Relaxed structures: P63/mmc InGaO3(0001) on P63/mmc InSe(0001)

4 cells of InGaO3(0001) on 3 of InSe(0001), with [2-1-10] along [1-100]; the film is strained by +5.0% and +5.0% in the plane and −4.6% along its normal. The learned potential PET-MAD placed the film on the substrate, for up to three pairs of terminations. DFT then relaxed up to 6 Å on each side of the interface, with the rest of the substrate held and the rest of the film rigid, and the same atoms of each slab alone.

The strained slab of P63/mmc InGaO3(0001) alone (12 Ga, 12 In and 36 O atoms), relaxed in r2SCAN+rVV10:
60
Lattice="0 6.9726 0 -6.0385 -3.4863 0 0 0 32" pbc="T T F"
O -1.749 0.613 6.806
O -1.749 4.099 6.806
Ga -1.793 2.356 7.417
Ga -1.793 5.842 7.417
O -2.015 -1.13 9.209
O -2.015 2.356 9.209
O -5.102 -2.872 9.35
O -5.103 0.614 9.349
In -4.138 -1.129 10.236
In -4.138 2.357 10.236
In -1.005 0.614 10.341
In -1.005 4.1 10.341
O -3.022 0.614 11.203
O -3.022 4.1 11.203
O -0.089 2.357 11.261
O -0.09 5.843 11.261
O -4.068 -1.129 13.134
Ga -3.061 0.614 13.133
O -1.048 0.614 13.134
O -4.068 2.357 13.134
Ga -0.042 2.357 13.133
Ga -3.061 4.1 13.133
O -1.048 4.1 13.134
Ga -0.042 5.844 13.133
O -3.061 0.613 15.039
O -0.041 2.357 15.039
O -3.061 4.1 15.039
O -0.041 5.843 15.039
In -4.066 -1.13 16.002
In -1.047 0.613 16.002
In -4.066 2.356 16.002
In -1.047 4.099 16.002
O -5.072 -2.875 16.966
O -2.053 -1.132 16.966
O -5.072 0.611 16.966
O -2.053 2.354 16.966
Ga -5.073 -2.873 18.871
O -4.066 -1.131 18.872
Ga -2.054 -1.13 18.871
Ga -5.073 0.613 18.871
O -1.047 0.612 18.872
O -4.066 2.355 18.872
Ga -2.054 2.356 18.871
O -1.047 4.098 18.872
O -5.027 -2.872 20.748
O -5.027 0.614 20.748
O -2.092 -1.132 20.805
O -2.092 2.354 20.805
In -4.11 -1.129 21.669
In -4.11 2.357 21.669
In -0.979 0.614 21.776
In -0.979 4.1 21.776
O -0.015 2.357 22.654
O -0.015 5.843 22.654
O -3.101 0.615 22.802
O -3.101 4.101 22.802
Ga -3.328 0.612 24.602
Ga -3.328 4.099 24.602
O -3.375 -1.132 25.222
O -3.375 2.354 25.222
